Relaxed crystal structures

Ba5Y2Al2ZrO13 (P63/mmc), relaxed in r2SCAN:
{"group": "P6_3/mmc", "cell": {"a": 5.976, "c": 25.048}, "sites": [["Ba", "2c", "1/3", "2/3", 0.25], ["Ba", "4e", 0, 0, 0.137], ["Ba", "4f", "1/3", "2/3", 0.5412], ["Y", "4f", "1/3", "2/3", 0.104], ["Al", "4f", "1/3", "2/3", 0.6812], ["Zr", "2a", 0, 0, 0], ["O", "2d", "1/3", "2/3", 0.75], ["O", "12k", 0.1621, 0.3242, 0.05], ["O", "12k", 0.4943, 0.9886, 0.6585]]}

Ba2MgTe3 (Pnma), relaxed in SCAN:
{"group": "Pnma", "cell": {"a": 9.882, "b": 4.783, "c": 19.206}, "sites": [["Ba", "4c", 0.0773, 0.25, 0.2137], ["Ba", "4c", 0.2414, 0.25, 0.9588], ["Mg", "4c", 0.1281, 0.25, 0.6343], ["Te", "4c", 0.0081, 0.25, 0.4019], ["Te", "4c", 0.1869, 0.25, 0.7757], ["Te", "4c", 0.3805, 0.25, 0.5723]]}

BaZrTe3 (Pnma), relaxed in r2SCAN:
{"group": "Pnma", "cell": {"a": 9.856, "b": 4.326, "c": 16.123}, "sites": [["Ba", "4c", 0.0614, 0.25, 0.1748], ["Zr", "4c", 0.3366, 0.25, 0.9425], ["Te", "4c", 0.2153, 0.25, 0.7842], ["Te", "4c", 0.3354, 0.25, 0.507], ["Te", "4c", 0.4756, 0.25, 0.1065]]}

RbBa2I5 (P21/c), relaxed in r2SCAN:
{"group": "P2_1/c", "cell": {"a": 10.481, "b": 9.333, "c": 14.932, "beta": 90.03}, "sites": [["Rb", "4e", 0.0073, 0.0436, 0.171], ["Ba", "4e", 0.248, 0.5756, 0.0072], ["Ba", "4e", 0.4989, 0.5264, 0.3217], ["I", "4e", 0.0419, 0.1731, 0.409], ["I", "4e", 0.2654, 0.6941, 0.7804], ["I", "4e", 0.2763, 0.5409, 0.502], ["I", "4e", 0.2784, 0.1686, 0.6842], ["I", "4e", 0.4578, 0.1634, 0.4014]]}
